Relaxed structures from a DFT study of a Si vacancy near the interface of SiO2 on the polar faces of 4H-SiC

They can include metastable forms and reference structures, such as a clean host or a free molecule. Learned potentials proposed many of the starting structures, and made any amorphous part.

A periodic cell (C91H8O63Si119, charge +1, net moment 1 μB), relaxed in r2SCAN:
281
Lattice="11.0972 0 0 -0.4268 11.089 0 -0.8096 0.6209 25.9901" pbc="T T T"
C 4.04 4.65 0.511
C 4.908 1.648 0.645
C 3.142 7.645 0.644
C 7.935 1.06 0.739
C 0.948 5.322 0.747
C 6.142 6.883 0.718
C 8.252 9.05 0.72
C 10.824 0.128 0.785
C 1.86 2.389 0.779
C 9.99 3.065 0.801
C 7.013 3.909 0.774
C 9.166 6.089 0.823
C 5.279 9.833 0.79
C 2.291 10.575 0.77
C 0.148 8.318 0.85
Si 3.604 2.911 1.233
Si 2.734 5.869 1.176
Si 6.568 2.197 1.336
Si 5.719 5.147 1.294
Si 4.854 8.101 1.337
Si 7.008 10.344 1.261
Si 1.434 0.666 1.401
Si 0.584 3.594 1.39
Si 8.716 4.339 1.386
Si 7.841 7.342 1.368
Si 1.868 8.839 1.365
Si 9.942 9.531 1.411
Si 4.007 11.06 1.359
Si 9.605 1.378 1.499
Si -0.25 6.607 1.461
C 2.736 5.854 3.134
C 6.567 2.175 3.225
C 3.598 2.906 3.166
C 5.717 5.13 3.199
C 4.859 8.089 3.224
C 6.991 10.337 3.201
C 4.003 11.05 3.24
C 1.435 0.661 3.295
C 0.598 3.622 3.271
C 8.718 4.384 3.261
C -0.244 6.602 3.321
C 7.878 7.349 3.265
C 1.869 8.824 3.263
C 9.944 9.571 3.326
C 9.567 1.417 3.352
Si 6.127 0.461 3.844
Si 5.286 3.407 3.838
Si 2.325 4.134 3.822
Si 4.436 6.354 3.824
Si 6.574 8.586 3.831
Si 3.155 1.184 3.861
Si 0.191 1.908 3.919
Si 8.262 2.672 3.875
Si 10.428 4.864 3.896
Si 7.429 5.622 3.857
Si 1.488 7.079 3.865
Si 3.583 9.321 3.869
Si 0.562 10.019 3.948
Si 8.655 10.802 3.914
Si 9.585 7.858 3.957
C 6.142 0.454 5.734
C 5.295 3.4 5.74
C 2.331 4.117 5.733
C 7.467 5.644 5.747
C 4.464 6.358 5.728
C 6.622 8.608 5.727
C 3.139 1.149 5.762
C 0.163 1.867 5.79
C 8.261 2.658 5.753
C 10.437 4.859 5.772
C 1.51 7.06 5.757
C 3.6 9.311 5.762
C 9.687 7.965 5.876
C 0.473 9.925 5.879
Si 1.429 0.617 6.425
Si 9.537 1.458 6.368
Si 6.555 2.166 6.38
Si 3.592 2.884 6.39
Si 0.63 3.629 6.384
Si 8.728 4.389 6.377
Si 5.74 5.134 6.364
Si 2.774 5.836 6.389
Si -0.189 6.585 6.395
Si 7.917 7.387 6.383
Si 4.889 8.081 6.374
Si 1.907 8.773 6.413
Si 6.976 10.33 6.354
Si 4.013 11.027 6.395
C 10.318 9.244 6.561
C 10.077 9.476 8.093
C 9.574 1.35 8.214
C 8.739 4.347 8.244
C 5.74 5.11 8.242
C 7.879 7.324 8.237
C 7.061 10.29 8.23
C 1.493 0.657 8.291
C 6.584 2.127 8.253
C 3.619 2.877 8.283
C 0.653 3.611 8.252
C 2.776 5.829 8.281
C -0.189 6.557 8.257
C 4.908 8.06 8.258
C 1.935 8.778 8.288
C 4.049 11.017 8.281
Si 10.051 3.095 8.835
Si 7 3.855 8.842
Si 9.183 6.103 8.831
Si 8.35 9.036 8.836
Si -0.645 11.216 8.845
Si 7.876 0.917 8.908
Si 4.889 1.648 8.944
Si 1.919 2.388 8.927
Si 4.048 4.598 8.922
Si 1.072 5.328 8.92
Si 6.182 6.827 8.891
Si 3.212 7.551 8.925
Si 0.232 8.272 8.896
Si 5.328 9.777 8.902
Si 2.349 10.506 8.92
C 10.061 3.071 10.692
C 6.997 3.839 10.686
C 9.179 6.104 10.672
C 8.33 9.042 10.745
C -0.658 11.242 10.748
C 7.889 0.913 10.806
C 1.92 2.394 10.825
C 4.054 4.597 10.824
C 1.068 5.325 10.822
C 6.184 6.821 10.78
C 3.213 7.554 10.823
C 0.212 8.281 10.782
C 5.336 9.775 10.804
C 2.347 10.51 10.799
C 4.893 1.641 10.864
Si 8.746 4.339 11.1
Si 1.483 0.656 11.395
Si 9.602 1.401 11.434
Si 5.786 5.084 11.396
Si -0.241 6.546 11.402
Si 7.903 7.293 11.375
Si 1.915 8.785 11.422
Si 10.034 9.526 11.386
Si 7.046 10.267 11.423
Si 6.618 2.154 11.453
Si 3.613 2.89 11.506
Si 0.618 3.604 11.458
Si 2.781 5.83 11.464
Si 4.922 8.05 11.464
Si 4.042 10.987 11.477
C 8.76 4.323 12.822
C 1.486 0.661 13.251
C 5.832 5.069 13.271
C -0.269 6.521 13.3
C 7.919 7.264 13.271
C 1.893 8.783 13.293
C 10.031 9.546 13.253
C 7.04 10.266 13.311
C 9.601 1.435 13.411
C 6.636 2.164 13.38
C 0.579 3.61 13.406
C 2.799 5.846 13.366
C 4.936 8.045 13.403
C 4.036 10.966 13.395
C 3.597 2.907 13.462
Si 7.654 5.427 13.795
Si 9.611 7.805 13.847
Si 8.373 2.864 13.879
Si 10.212 4.779 13.856
Si 4.571 6.288 13.93
Si 1.436 7.061 13.905
Si 0.631 10.031 13.884
Si 8.746 10.763 13.922
Si 6.185 0.414 13.963
Si 3.175 1.131 13.957
Si 0.239 1.857 13.988
Si 5.363 3.4 13.967
Si 6.679 8.516 13.96
Si 3.571 9.203 14.038
Si 2.259 4.182 14.051
C 8.736 4.394 15.147
H 1.27 7.138 15.35
O 9.552 7.942 15.476
O 0.679 10.2 15.528
O 6.072 0.422 15.578
O 2.966 1.009 15.585
O 0.439 1.645 15.647
O 5.527 3.613 15.596
O 4.807 6.153 15.557
O 7.004 8.558 15.591
O 8.749 10.513 15.554
O 1.996 4.467 15.664
O 3.338 8.927 15.652
Si 8.5 9.004 16.133
Si 1.54 0.532 16.222
H 8.712 4.436 16.233
Si 5.197 4.901 16.527
Si 6.224 0.739 17.146
H 10.4 1.74 17.111
Si 2.405 5.117 17.105
O 2.453 6.734 17.095
Si 3.083 8.233 17.119
O 7.449 1.777 17.313
O 3.887 4.549 17.405
O 4.884 1.445 17.743
O 6.285 5.274 17.654
O 8.768 8.957 17.698
O 4.543 8.172 17.795
O 1.234 11.497 17.822
O 6.083 10.396 17.863
O 10.01 1.511 17.966
O 2.084 9.094 18.06
O 1.508 4.567 18.334
Si 8.602 2.15 18.386
O 8.732 3.772 18.504
Si 5.587 9.057 18.64
O 8.964 6.478 18.691
Si 8.403 7.982 18.935
Si 1.484 10.318 18.939
O 6.791 8.056 19.037
Si 4.565 2.207 19.146
O 3.004 2.598 19.297
Si 5.894 5.03 19.253
O 5.505 3.472 19.407
Si 8.713 5.073 19.474
Si 1.888 3.696 19.664
H 4.839 5.921 19.723
O 0.068 10.027 19.652
O 8.145 1.465 19.783
O 4.873 9.544 19.992
O 7.24 5.227 20.132
O 0.535 2.986 20.209
O 2.519 10.656 20.16
O 4.983 1.152 20.291
O 9.058 8.585 20.27
O 9.809 4.862 20.637
Si 4.069 10.755 20.669
Si 10.089 9.701 20.812
O 2.427 4.659 20.886
Si 8.659 1.172 21.28
Si -0.516 3.597 21.296
O 9.237 10.987 21.307
O 9.521 2.474 21.741
O 1.042 6.713 21.762
O -0.237 9.045 22.081
O 7.344 0.939 22.225
Si 1.638 5.258 22.176
O 4.516 10.665 22.229
O 0.4 4.226 22.503
Si 0.184 7.655 22.76
Si 5.61 11.532 23.069
O 9.954 6.814 23.212
O 2.515 5.526 23.517
O 5.196 1.575 23.833
O 8.808 4.49 24.126
O 1.122 7.933 24.062
O 4.103 3.718 24.234
O 9.752 2.054 24.34
O 5.065 6.01 24.328
O 3.916 8.201 24.296
O 6.662 8.264 24.299
O 6.144 10.675 24.326
O 2.593 1.605 24.378
O 2.37 10.136 24.352
O 8.692 10.391 24.354
O -0.024 11.251 24.351
Si 9.576 5.906 24.482
Si 3.662 5.194 24.609
Si 4.055 2.218 24.745
Si 5.304 7.532 24.834
Si 2.417 8.579 24.778
Si 7.297 9.689 24.847
Si 1.476 11.338 24.912
Si 9.611 11.644 24.901
Si 8.779 3.144 25.055
O 7.427 2.159 25.335
O -0.115 5.681 25.309
O 8.548 6.809 25.369
H 0.962 3.004 25.674
H 6.235 4.524 25.669
H -0.703 8.907 25.744
H 4.443 10.464 25.686

A periodic cell (C91H8O63Si119, charge +1, net moment 1 μB), relaxed in r2SCAN:
281
Lattice="11.0972 0 0 -0.4268 11.089 0 -0.8096 0.6209 25.9901" pbc="T T T"
C 4.078 4.642 0.502
C 4.953 1.641 0.645
C 3.191 7.631 0.628
C 0.986 5.308 0.747
C 6.185 6.868 0.709
C 8.307 9.032 0.726
C 10.875 0.113 0.781
C 7.983 1.039 0.751
C 1.904 2.388 0.769
C 10.029 3.045 0.808
C 7.052 3.892 0.779
C 9.202 6.069 0.83
C 0.206 8.292 0.823
C 5.336 9.82 0.793
C 2.344 10.566 0.76
Si 3.648 2.907 1.225
Si 2.771 5.859 1.167
Si 6.616 2.177 1.346
Si 5.758 5.134 1.29
Si 4.902 8.088 1.328
Si 1.921 8.826 1.332
Si 7.065 10.322 1.292
Si 1.484 0.662 1.374
Si 0.619 3.582 1.39
Si 8.754 4.317 1.397
Si 7.879 7.326 1.37
Si 10.018 9.506 1.396
Si 4.064 11.05 1.353
Si 9.65 1.356 1.516
Si -0.215 6.593 1.459
C 2.761 5.851 3.127
C 6.615 2.153 3.236
C 3.642 2.912 3.158
C 5.747 5.119 3.195
C 4.901 8.073 3.214
C 1.943 8.809 3.239
C 7.075 10.307 3.221
C 4.068 11.043 3.235
C 1.505 0.682 3.275
C 0.629 3.614 3.272
C 8.749 4.354 3.271
C -0.221 6.592 3.324
C 7.907 7.331 3.262
C 10.063 9.534 3.312
C 9.619 1.365 3.364
Si 3.229 1.196 3.841
Si 5.333 3.394 3.838
Si 2.353 4.132 3.816
Si 4.462 6.344 3.819
Si 1.507 7.076 3.846
Si 6.607 8.569 3.848
Si 3.649 9.315 3.85
Si 6.205 0.431 3.862
Si 0.224 1.9 3.917
Si 8.317 2.624 3.896
Si 10.451 4.853 3.898
Si 7.457 5.598 3.86
Si 0.691 10.042 3.867
Si 9.598 7.849 3.955
Si 8.772 10.715 3.963
C 3.223 1.181 5.741
C 5.328 3.382 5.74
C 2.342 4.138 5.729
C 4.449 6.346 5.725
C 1.476 7.122 5.74
C 6.576 8.556 5.744
C 3.627 9.326 5.742
C 6.2 0.415 5.753
C 0.215 1.865 5.789
C 8.326 2.589 5.774
C 10.438 4.883 5.774
C 7.454 5.59 5.75
C 9.564 7.983 5.875
C 8.818 10.588 5.879
Si 1.544 0.712 6.386
Si 9.601 1.324 6.407
Si 6.601 2.134 6.382
Si 3.627 2.914 6.387
Si 0.641 3.644 6.384
Si 8.733 4.345 6.379
Si 5.733 5.113 6.363
Si 2.759 5.86 6.384
Si -0.24 6.641 6.393
Si 7.846 7.331 6.387
Si 4.882 8.06 6.377
Si 1.954 8.82 6.36
Si 7.017 10.252 6.418
Si 4.072 11.036 6.393
C 9.605 9.406 6.563
C 9.926 9.506 8.095
C 1.462 0.638 8.248
C 8.719 4.349 8.249
C 5.709 5.107 8.242
C -0.232 6.576 8.247
C 7.828 7.318 8.249
C 1.867 8.825 8.231
C 9.562 1.385 8.258
C 6.572 2.124 8.259
C 3.6 2.883 8.277
C 0.63 3.624 8.251
C 2.738 5.845 8.271
C 4.862 8.064 8.264
C 6.987 10.274 8.295
C 4.025 11.023 8.28
Si 6.978 3.855 8.843
Si 9.138 6.107 8.832
Si 0.144 8.312 8.838
Si 10.396 11.228 8.844
Si 7.856 0.911 8.922
Si 4.874 1.653 8.943
Si 1.894 2.401 8.91
Si 10.024 3.099 8.853
Si 4.017 4.609 8.92
Si 1.035 5.346 8.912
Si 6.136 6.823 8.9
Si 3.163 7.567 8.903
Si 8.255 9.031 8.901
Si 5.288 9.782 8.931
Si 2.324 10.525 8.908
C 10.033 3.088 10.708
C 6.965 3.845 10.69
C 9.139 6.113 10.674
C 0.16 8.307 10.741
C -0.689 11.249 10.749
C 7.858 0.917 10.824
C 1.886 2.398 10.811
C 4.015 4.607 10.82
C 1.03 5.34 10.813
C 6.139 6.826 10.789
C 3.162 7.571 10.805
C 8.273 9.039 10.791
C 5.288 9.781 10.826
C 2.311 10.522 10.786
C 4.863 1.648 10.864
Si 8.713 4.348 11.108
Si 1.447 0.663 11.392
Si 9.571 1.413 11.44
Si 5.75 5.088 11.398
Si -0.281 6.565 11.385
Si 7.858 7.293 11.395
Si 1.865 8.801 11.403
Si 9.988 9.537 11.388
Si 6.999 10.275 11.446
Si 6.589 2.161 11.458
Si 3.58 2.896 11.499
Si 0.583 3.617 11.456
Si 2.741 5.843 11.455
Si 4.876 8.059 11.468
Si 4.003 10.996 11.482
C 8.72 4.334 12.829
C 1.453 0.672 13.248
C 5.795 5.075 13.274
C -0.304 6.536 13.286
C 7.879 7.266 13.287
C 1.853 8.794 13.278
C 9.996 9.555 13.255
C 7 10.275 13.33
C 9.569 1.444 13.418
C 6.601 2.172 13.386
C 0.548 3.622 13.405
C 2.763 5.858 13.357
C 4.896 8.051 13.405
C 3.998 10.976 13.398
C 3.561 2.917 13.456
Si 7.617 5.433 13.807
Si 9.575 7.813 13.848
Si 8.34 2.873 13.886
Si 10.178 4.792 13.851
Si 4.534 6.295 13.93
Si 1.399 7.072 13.895
Si 0.595 10.043 13.881
Si 8.71 10.773 13.93
Si 6.149 0.424 13.972
Si 3.14 1.143 13.957
Si 0.207 1.868 13.989
Si 5.328 3.407 13.969
Si 2.227 4.193 14.046
Si 6.641 8.523 13.972
Si 3.532 9.211 14.032
C 8.706 4.403 15.153
H 1.238 7.149 15.341
O 9.523 7.948 15.477
O 0.652 10.211 15.526
O 6.039 0.434 15.586
O 2.937 1.023 15.586
O 0.413 1.655 15.647
O 5.49 3.618 15.598
O 4.774 6.158 15.557
O 6.973 8.563 15.601
O 3.3 8.934 15.645
O 8.72 10.518 15.561
O 1.974 4.479 15.661
Si 8.473 9.009 16.138
Si 1.514 0.541 16.224
H 8.688 4.444 16.239
Si 5.168 4.909 16.529
H 10.386 1.758 17.098
Si 2.38 5.128 17.104
O 2.425 6.745 17.092
Si 3.066 8.241 17.114
Si 6.208 0.745 17.152
O 7.433 1.784 17.32
O 3.861 4.562 17.412
O 6.263 5.277 17.652
O 8.748 8.96 17.703
O 4.868 1.446 17.753
O 4.532 8.178 17.778
O 1.214 11.502 17.823
O 6.073 10.4 17.863
O 10.001 1.525 17.954
O 2.081 9.105 18.065
O 1.485 4.574 18.332
Si 8.594 2.156 18.386
O 8.718 3.778 18.511
Si 5.57 9.061 18.634
O 8.949 6.484 18.701
Si 8.385 7.989 18.942
Si 1.474 10.326 18.942
O 6.772 8.06 19.042
Si 4.547 2.211 19.151
O 2.984 2.596 19.287
Si 5.876 5.037 19.252
O 5.481 3.481 19.41
Si 8.697 5.078 19.483
O 0.06 10.019 19.649
Si 1.874 3.698 19.658
H 4.824 5.933 19.722
O 8.154 1.463 19.784
O 4.846 9.548 19.98
O 7.222 5.231 20.133
O 0.52 2.994 20.207
O 2.504 10.669 20.169
O 4.967 1.162 20.301
O 9.04 8.594 20.277
O 9.792 4.868 20.648
Si 4.057 10.761 20.673
Si 10.088 9.697 20.815
O 2.429 4.652 20.879
Si 8.67 1.172 21.281
Si -0.522 3.606 21.301
O 9.255 10.993 21.314
O 9.519 2.479 21.748
O 1.062 6.709 21.761
O -0.232 9.035 22.078
O 7.357 0.927 22.22
Si 1.653 5.252 22.174
O 4.526 10.66 22.227
O 0.405 4.231 22.503
Si 0.205 7.651 22.759
Si 5.631 11.512 23.068
O 9.981 6.807 23.221
O 2.542 5.511 23.509
O 5.234 1.56 23.843
O 1.159 7.934 24.05
O 8.844 4.47 24.131
O 4.14 3.709 24.228
O 9.796 2.043 24.341
O 5.101 5.998 24.318
O 3.962 8.191 24.282
O 6.708 8.249 24.299
O 2.419 10.13 24.342
O 6.177 10.65 24.317
O 0.019 11.236 24.348
O 2.632 1.602 24.375
O 8.73 10.383 24.353
Si 9.605 5.889 24.486
Si 3.696 5.184 24.598
Si 4.094 2.212 24.747
Si 5.347 7.519 24.826
Si 2.462 8.57 24.761
Si 7.338 9.678 24.849
Si 1.523 11.329 24.901
Si 9.654 11.632 24.897
Si 8.817 3.125 25.063
O 7.472 2.131 25.344
O -0.082 5.674 25.309
O 8.571 6.78 25.375
H 1.003 3.014 25.664
H 6.275 4.502 25.674
H -0.637 8.861 25.718
H 4.513 10.456 25.69

A periodic cell (C91H8O63Si119, charge +1, net moment 1 μB), relaxed in r2SCAN:
281
Lattice="11.0972 0 0 -0.4268 11.089 0 -0.8096 0.6209 25.9901" pbc="T T T"
C 4.062 4.632 0.501
C 4.931 1.632 0.641
C 3.172 7.622 0.615
C 10.852 0.113 0.733
C 7.961 1.038 0.722
C 0.971 5.299 0.715
C 6.157 6.861 0.689
C 8.274 9.022 0.674
C 2.318 10.558 0.744
C 1.887 2.382 0.751
C 10.013 3.048 0.773
C 7.033 3.886 0.771
C 9.183 6.063 0.804
C 0.187 8.282 0.767
C 5.302 9.813 0.771
Si 3.627 2.896 1.224
Si 2.754 5.85 1.155
Si 7.035 10.316 1.244
Si 6.596 2.17 1.335
Si 5.739 5.128 1.283
Si 7.853 7.32 1.331
Si 4.876 8.082 1.318
Si 1.894 8.815 1.318
Si 9.984 9.495 1.319
Si 4.033 11.04 1.348
Si 1.457 0.658 1.357
Si 0.604 3.578 1.369
Si 8.738 4.312 1.378
Si -0.225 6.585 1.413
Si 9.636 1.359 1.473
C 2.75 5.841 3.118
C 1.465 0.664 3.247
C 6.598 2.145 3.229
C 3.62 2.892 3.162
C 5.732 5.109 3.193
C 7.875 7.319 3.222
C 4.873 8.07 3.21
C 1.898 8.803 3.215
C 10 9.518 3.187
C 7.038 10.304 3.175
C 4.037 11.032 3.235
C 9.606 1.379 3.316
C 0.617 3.611 3.256
C 8.737 4.35 3.258
C -0.223 6.576 3.274
Si 6.181 0.42 3.846
Si 3.181 1.168 3.844
Si 5.313 3.381 3.833
Si 2.341 4.123 3.81
Si 7.445 5.595 3.842
Si 4.448 6.338 3.812
Si 1.496 7.071 3.832
Si 9.585 7.827 3.845
Si 6.587 8.568 3.818
Si 3.595 9.305 3.85
Si 0.592 10.017 3.837
Si 0.21 1.896 3.902
Si 8.304 2.62 3.877
Si 10.443 4.853 3.878
Si 8.744 10.728 3.855
C 5.322 3.371 5.743
C 2.344 4.124 5.729
C 7.476 5.618 5.745
C 4.453 6.341 5.723
C 1.493 7.073 5.737
C 6.573 8.561 5.727
C 6.212 0.393 5.751
C 3.162 1.137 5.758
C 0.203 1.913 5.786
C 8.322 2.589 5.769
C 10.437 4.899 5.767
C 9.632 8.02 5.76
C 3.557 9.307 5.755
C 0.409 9.97 5.766
C 8.882 10.603 5.769
C 10.007 9.53 6.036
Si 7.899 7.386 6.344
Si 1.423 0.631 6.385
Si 9.62 1.327 6.368
Si 6.6 2.123 6.371
Si 3.604 2.878 6.377
Si 0.636 3.652 6.37
Si 8.741 4.351 6.364
Si 5.743 5.119 6.353
Si 2.761 5.844 6.371
Si -0.225 6.658 6.352
Si 4.859 8.069 6.359
Si 1.827 8.802 6.37
Si 7.083 10.24 6.376
Si 4.046 11.012 6.38
C 8.736 4.345 8.246
C 5.736 5.12 8.241
C -0.236 6.632 8.242
C 7.895 7.36 8.233
C 1.455 0.639 8.288
C 9.588 1.34 8.255
C 6.588 2.122 8.26
C 3.608 2.878 8.282
C 0.637 3.64 8.255
C 2.753 5.849 8.276
C 4.876 8.072 8.261
C 1.861 8.82 8.274
C 7.063 10.273 8.283
C 4.048 11.018 8.284
Si 6.994 3.856 8.841
Si 9.161 6.108 8.833
Si 7.876 0.917 8.925
Si 4.886 1.652 8.942
Si 1.901 2.405 8.926
Si 10.046 3.094 8.855
Si 4.032 4.611 8.916
Si 1.05 5.364 8.916
Si 6.163 6.843 8.89
Si 3.174 7.569 8.92
Si 5.32 9.779 8.926
Si 2.34 10.526 8.921
Si 0.196 8.307 8.966
Si 8.291 9.043 8.97
Si -0.659 11.269 8.977
C 10.049 3.088 10.716
C 6.983 3.849 10.692
C 9.16 6.117 10.682
C 7.879 0.924 10.835
C 1.904 2.409 10.831
C 4.035 4.614 10.824
C 1.045 5.349 10.824
C 6.168 6.835 10.787
C 3.188 7.575 10.825
C 0.188 8.301 10.826
C 8.303 9.046 10.832
C 5.317 9.787 10.829
C 2.331 10.527 10.808
C -0.668 11.27 10.836
C 4.88 1.653 10.871
Si 8.729 4.35 11.117
Si 1.485 0.678 11.433
Si 5.769 5.094 11.399
Si -0.266 6.552 11.425
Si 7.881 7.287 11.415
Si 1.906 8.809 11.444
Si 9.577 1.432 11.483
Si 6.603 2.168 11.466
Si 3.601 2.905 11.509
Si 0.601 3.622 11.469
Si 2.762 5.847 11.466
Si 4.902 8.064 11.476
Si 10.015 9.544 11.452
Si 7.016 10.291 11.467
Si 4.027 11.003 11.492
C 8.739 4.337 12.841
C 1.478 0.679 13.282
C 5.814 5.083 13.277
C -0.288 6.535 13.321
C 7.9 7.271 13.305
C 1.877 8.801 13.311
C 10.016 9.56 13.304
C 7.021 10.282 13.348
C 6.618 2.178 13.396
C 0.564 3.627 13.418
C 2.781 5.862 13.369
C 4.918 8.057 13.415
C 4.02 10.982 13.41
C 9.583 1.454 13.452
C 3.581 2.924 13.47
Si 7.633 5.435 13.818
Si 8.351 2.881 13.906
Si 10.193 4.791 13.874
Si 4.553 6.3 13.939
Si 1.421 7.075 13.917
Si 9.593 7.813 13.884
Si 0.621 10.049 13.917
Si 6.166 0.431 13.986
Si 3.166 1.151 13.981
Si 0.228 1.877 14.014
Si 5.345 3.416 13.978
Si 6.659 8.528 13.987
Si 8.726 10.781 13.965
Si 2.245 4.199 14.059
Si 3.558 9.219 14.054
C 8.715 4.407 15.168
H 1.259 7.152 15.363
O 9.529 7.947 15.511
O 6.048 0.432 15.597
O 2.962 1.033 15.61
O 5.51 3.63 15.606
O 4.793 6.166 15.565
O 6.983 8.567 15.616
O 0.675 10.222 15.558
O 8.727 10.523 15.592
O 0.437 1.669 15.67
O 1.984 4.488 15.67
O 3.326 8.942 15.665
Si 1.537 0.556 16.25
Si 8.478 9.012 16.166
H 8.693 4.448 16.254
Si 5.182 4.917 16.541
H 10.4 1.77 17.118
Si 2.39 5.135 17.116
O 2.438 6.751 17.104
Si 3.078 8.247 17.132
Si 6.218 0.746 17.163
O 7.445 1.785 17.312
O 3.871 4.566 17.416
O 6.271 5.286 17.667
O 8.746 8.967 17.73
O 1.653 0.426 17.846
O 4.88 1.451 17.759
O 4.543 8.175 17.793
O 6.081 10.401 17.874
O 10.006 1.525 17.966
O 2.09 9.114 18.075
O 1.49 4.58 18.337
Si 8.596 2.155 18.39
O 8.717 3.778 18.515
O 8.944 6.485 18.702
Si 5.574 9.065 18.651
Si 8.384 7.986 18.963
Si 1.472 10.328 18.957
O 6.772 8.064 19.065
Si 4.551 2.215 19.157
O 2.989 2.603 19.282
Si 5.882 5.039 19.268
O 5.489 3.482 19.415
Si 8.701 5.078 19.487
O 0.051 10.015 19.645
Si 1.877 3.7 19.662
H 4.829 5.933 19.738
O 8.138 1.453 19.775
O 4.836 9.556 19.985
O 7.229 5.23 20.145
O 0.524 2.991 20.203
O 2.491 10.671 20.188
O 4.959 1.164 20.306
O 9.043 8.584 20.296
O 9.806 4.873 20.64
Si 4.046 10.766 20.683
Si 10.085 9.698 20.822
O 2.43 4.652 20.882
Si 8.657 1.171 21.275
Si -0.521 3.604 21.296
O 9.246 10.994 21.307
O 9.508 2.483 21.721
O 1.05 6.705 21.749
O -0.226 9.041 22.078
O 7.343 0.932 22.21
Si 1.645 5.253 22.175
O 4.509 10.664 22.232
O 0.403 4.225 22.499
Si 0.194 7.646 22.75
Si 5.616 11.523 23.064
O 9.963 6.806 23.196
O 2.526 5.518 23.51
O 5.222 1.571 23.834
O 1.14 7.917 24.044
O 8.828 4.465 24.09
O 4.105 3.701 24.219
O 9.766 2.039 24.296
O 5.082 5.985 24.307
O 3.938 8.179 24.258
O 6.679 8.24 24.26
O 2.392 10.116 24.325
O 8.707 10.378 24.313
O 6.154 10.65 24.302
O 0.001 11.237 24.313
O 2.619 1.586 24.359
Si 9.59 5.881 24.459
Si 3.677 5.177 24.599
Si 4.072 2.205 24.742
Si 5.323 7.51 24.805
Si 2.443 8.559 24.752
Si 7.315 9.666 24.811
Si 1.499 11.318 24.887
Si 9.633 11.631 24.857
Si 8.798 3.125 25.029
O 7.448 2.14 25.316
O -0.095 5.661 25.277
O 8.548 6.764 25.347
H 0.997 3.019 25.645
H 6.254 4.496 25.666
H -0.625 8.84 25.662
H 4.455 10.443 25.668
